Relaxed structures from a DFT study of a free-standing (010) film of 6 cation layers cut from antipolar orthorhombic (Pbca) ZrO2; indexed on a 10.1 × 5.3 × 5.1 Å cell, at -1.5% biaxial strain, bare

They can include metastable forms, forms that only their symmetry keeps from distorting, and reference structures, such as a clean host or a free molecule. Many lattices were held, and may come from another functional. Learned potentials proposed many of the starting structures, and made any amorphous part.

A bulk crystal (ZrO2), relaxed in r2SCAN+rVV10 with the lattice of the film's plane held:
{"group": "Pbca", "cell": {"a": 5.009, "b": 9.917, "c": 5.32}, "sites": [["O", "8c", 0.0026, 0.0246, 0.2377], ["O", "8c", 0.1415, 0.7068, 0.8798], ["Zr", "8c", 0.2453, 0.1149, 0.5349]]}

A film (48 O and 24 Zr atoms), relaxed in r2SCAN+rVV10:
72
Lattice="5.009 0 0 0 9.9174 0 0 0 29.5" pbc="T T F"
O 2.648 0.019 6.999
O 4.871 4.977 7
O 2.086 2.868 7.347
O 0.425 7.826 7.348
Zr 3.742 3.759 8.036
Zr 3.777 8.718 8.036
Zr 1.529 1.192 8.221
Zr 0.982 6.151 8.222
O 4.541 2.015 8.601
O 2.979 6.974 8.6
O 2.417 4.757 9.419
O 0.093 9.716 9.42
O 4.935 4.724 9.528
O 2.584 9.683 9.528
O 2.011 2.135 10.044
O 0.501 7.092 10.045
Zr 3.843 1.113 10.558
Zr 3.677 6.072 10.558
Zr 1.224 3.815 10.932
Zr 1.288 8.773 10.932
O 4.369 2.876 11.41
O 3.153 7.835 11.409
O 0.061 0.223 12.008
O 2.451 5.182 12.007
O 2.571 0.256 12.174
O 4.949 5.215 12.175
O 1.824 2.889 12.765
O 0.688 7.847 12.766
Zr 3.736 3.804 13.234
Zr 3.785 8.762 13.234
Zr 1.268 1.129 13.61
Zr 1.243 6.088 13.61
O 4.339 2.049 14.064
O 3.182 7.007 14.063
O 0 4.702 14.703
O 2.511 9.661 14.703
O 2.505 4.702 14.797
O 0.006 9.661 14.797
O 1.835 2.049 15.436
O 0.677 7.007 15.437
Zr 3.773 1.129 15.89
Zr 3.748 6.088 15.89
Zr 1.231 3.804 16.266
Zr 1.281 8.762 16.266
O 4.329 2.889 16.735
O 3.193 7.847 16.734
O 0.067 0.256 17.325
O 2.445 5.215 17.325
O 2.566 0.223 17.492
O 4.955 5.182 17.493
O 1.865 2.876 18.09
O 0.649 7.835 18.09
Zr 3.729 3.815 18.568
Zr 3.793 8.774 18.568
Zr 1.339 1.113 18.942
Zr 1.173 6.072 18.942
O 4.516 2.134 19.456
O 3.006 7.092 19.455
O 2.431 4.724 19.972
O 0.081 9.683 19.972
O 4.922 4.757 20.081
O 2.598 9.716 20.08
O 2.037 2.016 20.899
O 0.476 6.974 20.9
Zr 4.034 1.192 21.279
Zr 3.487 6.151 21.278
Zr 1.239 3.759 21.464
Zr 1.274 8.718 21.464
O 4.592 2.867 22.153
O 2.931 7.827 22.152
O 0.146 0.019 22.501
O 2.369 4.977 22.5

A film (48 O and 24 Zr atoms), relaxed in r2SCAN+rVV10:
72
Lattice="5.009 0 0 0 9.9174 0 0 0 29.5" pbc="T T F"
O 2.633 0.041 6.989
O 4.857 5.002 6.991
O 2.069 2.889 7.334
O 0.412 7.849 7.343
Zr 3.726 3.78 8.022
Zr 3.761 8.74 8.026
Zr 1.512 1.215 8.21
Zr 0.966 6.174 8.216
O 4.523 2.034 8.583
O 2.965 6.996 8.596
O 2.401 4.776 9.408
O 0.077 9.735 9.412
O 4.918 4.745 9.516
O 2.567 9.697 9.518
O 1.993 2.152 10.029
O 0.488 7.109 10.045
Zr 3.824 1.13 10.547
Zr 3.661 6.088 10.55
Zr 1.203 3.834 10.918
Zr 1.275 8.792 10.925
O 4.348 2.895 11.387
O 3.139 7.848 11.411
O 0.04 0.23 11.998
O 2.43 5.201 11.998
O 2.553 0.271 12.158
O 4.931 5.227 12.171
O 1.801 2.901 12.739
O 0.684 7.866 12.777
Zr 3.709 3.809 13.22
Zr 3.774 8.774 13.225
Zr 1.246 1.146 13.594
Zr 1.229 6.098 13.607
O 4.309 2.053 14.028
O 3.185 7.015 14.073
O 4.977 4.718 14.699
O 2.499 9.665 14.672
O 2.478 4.701 14.779
O 5.005 9.681 14.819
O 1.806 2.073 15.392
O 0.723 6.978 15.475
Zr 3.736 1.148 15.886
Zr 3.726 6.071 15.888
Zr 1.311 8.774 16.235
Zr 1.194 3.819 16.254
O 4.298 2.893 16.709
O 3.344 7.88 16.719
O 2.382 5.272 17.308
O 0 0.207 17.39
O 2.514 0.278 17.38
O 4.902 5.125 17.551
O 1.853 2.843 18.008
O 1.058 7.972 18.144
Zr 3.807 8.762 18.533
Zr 3.63 3.785 18.599
Zr 1.25 1.109 18.885
Zr 1.06 6.128 18.941
O 4.481 2.164 19.429
O 4.096 6.987 19.421
O 2.353 4.759 19.885
O 2.51 9.656 19.883
O 0 9.768 20.31
O 4.885 4.821 20.386
O 2.069 2.176 20.609
O 1.836 7.093 20.738
Zr 3.627 1.12 21.316
Zr 3.522 6.121 21.336
Zr 1.17 3.707 21.496
Zr 1.167 8.717 21.577
O 4.596 7.563 22.228
O 4.775 2.439 22.254
O 2.436 0 22.511
O 2.408 4.861 22.501
